Relaxed structures: amorphous Si77Y23 oxynitride with 59% N

A learned potential made each cell by melting and quenching, and DFT then relaxed it at 0 K.

A cell of the glass, with its volume free (N36O25Si32Y10), relaxed in r2SCAN+rVV10:
103
Lattice="10.7679 0 0 0 10.7679 0 0 0 10.7679" pbc="T T T"
N 2.358 6.996 0.026
Si 10.491 0.782 0.097
Si 7.575 0.905 0.101
Si 5.568 8.629 0.084
N 6.777 2.461 0.197
O 7.073 8.021 0.305
Y 3.135 0.35 0.402
N 9.863 6.682 0.524
N 4.118 2.557 0.552
Si 3.249 4.043 0.626
O 4.297 5.396 0.874
O 1.505 9.308 1.087
Si 3.462 6.814 1.234
O 0.405 3.078 1.271
O 7.333 0.214 1.528
Y 6.563 6.041 1.467
N 4.677 8.054 1.501
N 10.71 0.432 1.88
O 2.581 4.054 2.097
Si 9.747 6.887 2.19
O 9.885 8.678 2.304
Y 5.708 2.021 2.398
Si 0.55 9.623 2.407
N 4.174 0.023 2.543
Si 0.125 2.049 2.454
Si 5.011 9.359 2.616
O 2.861 6.586 2.708
N 8.368 6.087 2.77
O 9.437 2.507 2.946
O 0.276 6.635 3.151
N 6.454 8.936 3.321
Y 8.388 10.319 3.256
O 1.45 2.105 3.468
N 6.168 4.461 3.548
Si 2.462 3.473 3.57
Si 1.71 6.239 3.774
N 1.361 9.599 3.86
N 7.285 1.475 4.083
Si 7.682 5.196 4.084
N 3.916 2.914 4.209
Si 8.672 2.468 4.381
N 1.553 4.633 4.398
Y 2.985 0.634 4.574
Si 6.922 8.166 4.743
Si 5.115 3.986 4.926
N 8.536 4.017 4.967
O 8.354 8.962 5.027
N 2.239 7.102 5.141
O 9.694 1.4 5.175
N 7.356 6.513 5.202
N 5.095 0.168 5.347
Si 1.76 8.73 5.265
Si 6.349 1.248 5.482
N 4.655 5.488 5.803
N 5.665 8.145 5.919
O 3.113 9.501 5.879
Si 0.901 4.599 5.996
N 5.872 2.865 6.092
O 10.618 5.855 6.243
Si 4.778 9.577 6.26
O 1.311 0.837 6.403
Si 3.198 6.281 6.367
Si 6.014 6.453 6.364
O 0.592 8.854 6.413
Si 10.703 1.688 6.452
Y 9.504 7.739 6.451
N 0.107 3.315 6.69
N 7.256 0.923 6.93
O 2.211 5.027 6.929
Y 8.96 4.551 7.076
Si 6.434 2.321 7.616
O 9.839 0.934 7.727
N 3.224 7.25 7.736
N 6.785 5.947 7.76
O 8.891 9.323 7.799
Si 8.381 0.116 7.906
N 4.882 9.714 7.942
Y 0.89 10.236 8.218
N 7.554 3.328 8.486
O 9.443 6.381 8.696
Si 3.867 8.484 8.677
N 5.281 1.658 8.751
Y 1.541 5.994 8.942
Si 6.682 4.856 8.976
Si 5.673 10.751 9.043
O 0.534 8.118 9.299
N 7.446 10.756 9.381
O 5.25 4.232 9.464
N 2.696 9.494 9.515
O 4.936 7.716 9.677
N 10.025 3.987 9.838
Y 8.991 8.407 9.937
N 1.078 1.48 10.109
Si 5.291 2.705 10.112
Si 8.362 3.195 10.142
O 10.22 10.144 10.148
N 2.081 4.204 10.191
Si 9.371 5.557 10.164
Si 0.764 3.178 10.415
N 7.716 4.985 10.409
Si 1.685 8.452 10.433
N 5.218 10.274 10.612
N 9.071 1.703 10.7

A cell of the glass, with its volume free (N35O25Si32Y9), relaxed in r2SCAN+rVV10:
101
Lattice="10.762 0 0 0 10.762 0 0 0 10.762" pbc="T T T"
O 3.414 1.359 0.006
Y 1.706 0.085 0.103
O 7.689 7.359 0.199
Y 3.243 5.097 0.28
O 8.28 1.436 0.44
N 1.306 2.795 0.793
N 6.877 4.633 0.78
O 4.838 6.397 0.843
N 2.23 7.141 0.808
Si 10.501 3.641 0.97
N 6.533 9.688 0.971
N 5.592 2.095 1.161
O 3.152 9.565 1.301
Si 7.496 8.363 1.547
Y 0.008 7.034 1.566
Si 6.06 5.898 1.72
Y 4.817 0.117 1.929
Si 6.299 3.393 1.899
Si 2.978 8.093 1.986
Si 8.444 1.669 2.083
N 9.703 2.709 2.12
O 3.21 4.12 2.123
N 10.572 4.975 2.077
N 9.129 8.584 2.058
Si 2.215 2.893 2.312
O 0.579 10.344 2.262
N 6.692 7.229 2.695
O 2.978 1.501 2.761
O 8.722 0.304 2.881
O 5.743 4.679 2.868
Si 9.788 9.875 2.9
N 7.276 2.52 3.037
O 1.643 8.158 3.041
O 4.155 7.88 3.072
Si 10.35 3.76 3.304
N 1.104 3.056 3.626
Si 1.372 9.689 3.623
O 5.123 1.165 3.895
Si 5.51 7.649 4.028
N 2.846 10.285 4.227
Si 3.518 1.169 4.386
N 10.628 9.642 4.445
Si 6.54 1.882 4.466
O 9.449 3.942 4.682
Y 7.05 5.116 4.724
N 5.555 9.206 4.904
N 3.239 2.665 5.19
Si 1.634 3.189 5.249
N 5.425 6.502 5.228
N 7.397 0.805 5.389
N 6.097 3.16 5.536
Si 3.871 9.563 5.481
O 8.387 6.365 5.695
N 1.081 4.694 5.809
Si 6.901 10.02 5.827
O 4.056 0.352 6.056
Si 10.347 3.879 6.127
Si 10.198 9.331 6.08
N 0.366 2.289 6.246
Si 4.524 3.287 6.176
N 8.395 9.155 6.169
N 3.049 8.634 6.657
Si 8.721 7.478 6.76
N 10.447 7.818 6.899
N 4.089 4.656 7.097
Y 4.554 6.807 7.238
N 0.443 10.349 7.217
O 6.029 10.446 7.261
Y 7.042 1.853 7.462
N 9.741 4.446 7.542
Si 0.131 1.274 7.593
N 4.539 2.243 7.612
Y 0.918 5.819 7.666
Si 4.587 0.52 7.792
Si 2.089 9.584 7.776
O 3.163 10.708 8.336
N 9.319 1.668 8.43
Si 3.812 3.642 8.433
N 8.245 7.37 8.361
Si 9.164 3.506 8.793
O 2.744 6.617 8.934
O 1.096 1.573 8.96
N 7.506 3.542 8.982
N 2.265 3.97 9.058
Y 9.96 8.743 9.063
O 6.092 5.956 9.202
O 5.963 8.577 9.316
N 1.591 9.034 9.318
N 5.558 0.67 9.442
Si 7.029 7.305 9.445
O 7.993 10.265 9.427
Si 1.18 2.988 9.821
N 4.848 3.655 9.842
Si 8.997 0.732 9.929
Si 6.43 4.436 9.873
O 0.246 6.938 9.993
Si 1.849 7.515 9.958
Si 6.43 10.02 10.04
N 10.318 3.682 10.057
Si 4.874 1.97 10.437
O 10.288 10.645 10.363

A cell of the glass, with its volume free (N36O25Si32Y10), relaxed in r2SCAN+rVV10:
103
Lattice="10.8478 0 0 0 10.8478 0 0 0 10.8478" pbc="T T T"
N 7.368 8.196 0.138
N 9.694 3.108 0.269
N 7.197 0.222 0.468
O 4.969 6.635 0.641
O 0.055 10.309 0.606
N 6.996 3.773 0.715
N 4.383 1.264 0.854
N 1.251 4.557 0.892
N 5.235 9.451 0.858
Si 5.936 7.85 1.115
Si 8.575 3.704 1.305
Si 5.712 0.175 1.441
Y 0.502 6.686 1.441
O 1.404 1.866 1.528
O 2.129 8.003 1.755
Si 0.54 0.42 1.862
Si 2.964 1.234 1.86
O 9.183 5.087 2.111
Y 8.437 9.543 2.174
N 2.142 10.682 2.336
Y 5.988 3.006 2.639
O 10.089 8.08 2.633
N 9.954 0.449 2.713
N 6.345 7.729 2.762
N 8.431 2.852 2.873
Si 2.367 9.1 2.871
N 6.117 0.626 3.033
Y 1.491 3.746 3.01
O 3.427 2.274 3.076
Si 8.453 4.476 3.521
N 6.843 4.888 3.523
O 0.998 5.784 3.484
Si 9.375 1.651 3.758
Si 6.605 6.428 3.981
Si 5.279 8.398 4.018
N 3.705 8.994 3.964
Si 10.511 8.359 4.207
N 1.237 9.027 4.266
N 3.417 4.442 4.356
N 10.819 2.373 4.527
Si 3.893 2.858 4.642
O 9.195 9.29 4.561
Si 6.612 0.329 4.653
N 5.122 6.825 4.748
N 6.55 9.417 4.666
O 5.495 2.631 4.847
N 9.316 4.682 4.903
N 8.192 1.073 4.978
N 7.897 7.029 4.999
Si 1.059 6.028 5.112
Si 3.896 5.773 5.326
Si 2.587 8.537 5.267
N 10.561 7.105 5.375
Si 7.886 8.689 5.398
N 2.525 6.843 5.602
O 3.302 1.86 5.732
Si 10.465 3.622 5.684
Si 9.154 6.15 5.75
Y 1.413 0.64 5.885
N 0.826 4.717 6.158
O 5.898 0.245 6.286
O 2.706 9.549 6.522
Si 8.941 1.263 6.6
N 10.235 0.101 6.759
O 4.442 5.112 6.776
N 9.428 2.92 6.908
O 6.785 4.204 7.002
N 8.08 9.241 7.028
Y 5.268 2.216 7.192
O 6.427 6.949 7.245
N 9.053 5.695 7.428
O 1.561 1.882 7.532
Si 5.836 5.515 7.536
Si 8.377 4.122 7.564
Si 9.717 9.61 7.636
Si 6.916 10.474 7.561
N 7.727 1.093 7.807
O 10.285 8.133 7.983
Y 0.473 6.068 8.146
Y 3.623 9.56 8.574
O 4.089 0.825 8.748
Y 7.83 7.446 8.759
N 6.191 9.739 8.854
Si 1.328 2.368 8.997
O 8.004 3.757 9.126
O 4.374 7.722 9.123
N 0.75 3.974 9.228
N 5.875 5.46 9.287
O 1.562 9.795 9.295
O 9.595 10.162 9.265
N 5.563 2.719 9.451
O 0.236 1.301 9.671
N 2.968 5.634 9.745
Y 8.503 1.544 9.921
Si 4.447 6.357 9.935
Si 0.282 10.518 9.851
Si 4.237 1.869 10.004
N 2.728 2.673 10.014
Si 6.52 3.987 9.959
Si 2.226 4.305 10.309
O 10.291 5.93 10.323
Si 6.561 9.667 10.475
Si 10.708 4.339 10.654

A cell of the glass, with its volume free (N35O23Si31Y9), relaxed in r2SCAN+rVV10:
98
Lattice="10.7072 0 0 0 10.7072 0 0 0 10.7072" pbc="T T T"
Y 0.803 6.383 0.106
Si 6.029 10.324 0.084
Y 8.928 3.724 0.433
N 7.62 10.066 0.548
N 3.583 2.123 0.678
Si 3.321 0.42 0.882
Si 0.306 0.821 0.929
N 0.31 2.524 1.033
Si 3.018 3.755 1.06
Si 5.935 3.996 1.366
N 3.109 8.277 1.376
Si 4.796 8.63 1.401
N 4.862 10.459 1.549
N 1.835 0.211 1.578
N 7.211 5.071 1.573
O 8.564 7.658 1.773
Si 7.587 8.986 1.847
O 6.738 2.622 1.881
N 4.372 4.439 1.948
O 0.889 6.991 2.234
N 6.16 7.933 2.198
N 10.174 0.078 2.262
Si 7.331 6.587 2.298
N 1.934 4.122 2.37
Si 0.677 2.974 2.696
Si 2.171 7.863 2.787
O 9.962 3.877 2.923
Si 1.074 0.074 3.064
Si 3.234 4.927 3.181
O 7.735 9.878 3.231
Y 6.06 0.995 3.343
Si 9.057 0.142 3.54
N 3.139 6.638 3.593
Y 7.896 3.671 3.694
Y 10.331 6.053 3.727
N 1.449 9.202 3.718
N 1.109 1.652 3.848
N 7.939 6.127 3.819
O 8.264 1.492 3.914
O 5.856 3.128 4.221
N 3.367 4.158 4.699
O 9.875 10.202 4.792
O 4.891 0.252 4.9
O 0.737 4.803 5.053
Si 3.993 6.83 5.114
Si 0.35 9.088 5.104
Si 4.986 4.036 5.216
N 5.403 5.78 5.22
Si 7.093 6.183 5.264
N 10.499 7.541 5.401
N 4.158 8.39 5.583
Si 2.123 4.69 5.818
O 7.618 4.676 5.823
Y 1.779 1.266 6.026
Si 4.845 9.857 6.07
O 2.785 6.225 6.217
N 7.747 7.385 6.274
O 1.215 9.78 6.3
O 4.957 3.153 6.59
Si 9.512 7.257 6.747
O 6.361 9.644 6.779
O 8.689 2.843 6.993
N 2.174 3.542 7.072
Si 8.345 4.406 7.268
Y 2.588 8.31 7.266
N 3.728 10.375 7.28
Si 6.802 8.198 7.395
O 0.273 1.588 7.527
N 9.453 5.713 7.554
Si 3.746 3.42 7.665
O 9.949 8.258 7.934
Si 9.417 1.779 8.024
O 5.339 7.658 7.982
O 8.667 0.418 8.322
N 4.333 4.836 8.38
N 7.382 4.861 8.637
Si 3.968 0.329 8.767
N 3.622 2.099 8.756
N 7.561 7.682 9.031
Si 8.574 6.15 9.061
Y 1.177 2.631 9.35
O 9.641 2.813 9.304
Si 5.814 4.793 9.265
N 2.715 7.297 9.427
Si 3.583 5.816 9.622
Si 5.876 7.536 9.563
Y 9.417 9.556 9.585
N 5.469 0.731 9.653
N 3.004 10.305 10.024
O 0.132 0.501 10.084
Si 4.754 2.221 10.091
N 5.261 6.125 10.23
N 5.762 3.509 10.391
N 2.5 4.682 10.408
N 9.499 5.724 10.397
O 0.784 8.588 10.534
Si 2.418 8.702 10.461
N 5.305 8.8 10.46

A cell of the glass, with its volume free (N35O25Si32Y9), relaxed in r2SCAN+rVV10:
101
Lattice="10.8167 0 0 0 10.8167 0 0 0 10.8167" pbc="T T T"
Si 5.198 2.177 0.023
O 0.45 2.017 0.085
O 3.706 6.162 0.057
Y 8.109 10.271 0.308
O 8.945 3.721 0.478
N 6.703 2.446 0.688
N 3.855 1.627 0.806
O 9.337 6.657 0.925
O 7.301 8.268 0.903
O 2.384 4.245 0.99
Si 7.697 6.688 1.01
Si 1.369 9.545 1.233
N 2.748 8.616 1.599
N 9.627 0.571 1.714
Si 0.259 1.407 1.656
N 1.672 0.37 1.87
O 0.649 5.916 1.854
Y 2.748 6.267 2.128
Si 10.405 7.079 2.072
N 0.131 8.705 2.124
Si 3.263 1.024 2.241
N 4.972 7.578 2.259
Y 7.857 3.567 2.378
N 7.307 5.781 2.419
O 4.635 4.909 2.505
Si 4.063 8.963 2.52
N 7.112 10.733 2.537
N 0.29 2.716 2.786
Si 5.752 6.201 2.872
N 4.327 10.603 2.901
Si 8.681 0.268 3.066
N 3.122 2.324 3.371
Si 3.978 3.794 3.585
O 9.909 7.221 3.701
Si 5.918 10.673 3.705
Si 10.419 8.852 3.758
Si 1.618 3.052 3.903
O 9.141 9.763 3.909
N 8.798 1.583 4.218
O 9.232 4.16 4.192
N 2.529 4.573 4.181
Si 10.08 2.749 4.262
O 5.295 3.68 4.538
N 5.713 6.357 4.541
N 5.451 9.293 4.746
O 6.301 0.998 4.857
O 0.588 9.339 4.95
N 2.037 7.16 5.084
N 0.636 2.742 5.273
Si 6.123 7.806 5.285
Y 8.807 5.984 5.426
Si 5.565 4.967 5.546
O 7.704 7.863 5.512
Si 7.794 1.147 5.598
Si 2.503 5.646 5.572
Si 1.644 8.557 5.913
N 4.074 5.373 6.317
Si 4.651 9.496 6.284
N 6.993 4.866 6.414
O 8.202 10.639 6.381
N 2.99 9.394 6.562
O 7.98 2.366 6.664
O 1.468 5.16 6.824
N 5.357 7.938 6.878
O 5.468 2.834 7.169
O 9.497 7.145 7.197
Si 7.003 3.457 7.347
N 5.24 10.776 7.254
Y 1.265 2.83 7.42
Si 4.461 6.548 7.483
Y 7.914 8.945 7.517
Si 4.698 1.555 7.736
O 3.093 1.699 7.775
N 0.97 8.701 7.769
N 2.996 7.023 8.196
Si 2.72 8.719 8.197
Si 1.778 5.775 8.41
Si 10.451 7.593 8.444
N 0.423 0.735 8.522
O 5.329 5.801 8.613
O 10.465 3.267 8.858
Si 5.198 10.352 8.937
N 7.229 3.716 9.032
Si 0.209 9.923 8.992
N 9.585 8.981 9.125
N 2.305 4.361 9.178
N 0.396 6.316 9.22
N 3.769 9.493 9.318
N 5.131 1.209 9.393
Si 10.266 1.757 9.465
O 6.486 9.512 9.463
Si 6.158 4.886 9.665
N 8.691 1.34 9.81
Y 2.511 0.75 9.972
Si 7.935 2.754 10.343
O 4.816 3.861 10.297
N 1.127 9.779 10.407
Si 3.277 4.628 10.515
N 6.752 6.064 10.614
Y 5.198 7.772 10.671
Y 0.238 4.532 10.773

A cell of the glass, with its volume free (N36O25Si32Y10), relaxed in r2SCAN+rVV10:
103
Lattice="10.7937 0 0 0 10.7937 0 0 0 10.7937" pbc="T T T"
Y 7.696 9.873 0.034
N 9.858 10.604 0.057
O 3.508 2.821 0.538
Y 5.528 6.875 0.492
O 3.592 10.506 0.631
N 1.258 9.181 0.769
Y 10.716 4.305 0.895
N 7.897 7.517 1.136
Si 5.01 9.85 1.176
N 6.284 0.154 1.567
Y 6.791 3.157 1.79
Si 3.581 3.546 1.914
O 3.679 5.308 1.861
O 9.065 3.174 1.983
N 0.904 6.076 2.123
N 4.849 8.513 2.188
N 6.469 5.432 2.305
Si 7.777 6.468 2.462
N 2.027 3.661 2.619
O 9.212 5.672 2.643
Y 0.198 10.242 2.704
Si 2.269 5.45 2.773
N 8.689 9.983 2.899
Si 7.185 0.007 3.01
N 4.763 3.107 3.029
N 0.098 1.672 3.206
O 10.232 8.034 3.208
Si 10.534 6.405 3.292
Si 9.322 2.357 3.38
N 7.692 1.623 3.546
Si 1.503 2.455 3.712
Si 4.861 8.872 3.834
O 7.772 7.366 3.897
Si 8.816 8.638 3.913
Y 5.163 5.311 4.161
N 6.269 9.888 4.216
N 2.789 1.333 4.311
Si 4.279 2.245 4.406
N 2.636 5.909 4.426
N 3.296 9.31 4.498
O 4.7 7.413 4.652
O 5.57 1.466 4.945
N 10.585 5.772 4.889
N 9.203 2.937 5.021
N 1.293 3.415 5.138
N 0.707 10.484 5.073
Si 7.572 2.32 5.205
Si 2.981 7.663 5.206
O 1.288 7.938 5.242
Si 2.441 10.599 5.23
Si 1.281 5.171 5.278
O 9.404 8.883 5.425
Si 6.177 0.077 5.616
N 6.776 3.848 5.574
N 4.034 3.407 5.676
Si 0.203 9.023 5.822
Y 10.688 1.704 6.179
Y 8.838 5.055 6.197
N 7.596 0.869 6.301
Si 2.496 3.283 6.358
Si 5.434 3.906 6.642
O 5.093 10.351 6.581
O 5.022 5.525 6.651
O 1.946 4.876 6.918
N 3.162 7.559 6.98
N 2.517 10.423 7.013
N 8.782 7.019 7.445
N 1.984 2.294 7.544
N 0.428 8.797 7.546
N 10.325 3.899 7.673
Si 4.593 6.76 7.731
N 5.807 7.877 7.707
Si 2.224 8.829 7.705
Si 7.989 0.364 7.985
N 5.418 3.169 8.08
Si 7.416 7.863 8.095
Si 2.515 0.868 8.232
N 9.629 1.153 8.244
Si 10.2 7.544 8.2
Si 0.826 4.802 8.292
O 0.504 6.359 8.326
N 7.779 9.531 8.41
Y 5.226 10.063 8.613
Si 9.499 2.89 8.719
O 7.987 3.407 8.723
O 3.906 1.029 8.995
N 6.952 0.979 9.224
Si 6.566 2.639 9.174
O 4.325 6.004 9.205
O 2.831 9.027 9.265
Y 3.729 3.686 9.464
N 1.427 0.43 9.579
O 7.321 6.995 9.59
O 1.524 4.369 9.668
Si 10.574 0.874 9.751
N 9.844 7.921 9.91
O 10.278 2.504 10.166
Si 2.317 10.023 10.539
O 6.088 3.312 10.582
O 9.277 5.35 10.584
Si 8.64 6.82 10.569
O 5.583 9.057 10.601
Si 10.654 9.128 10.699
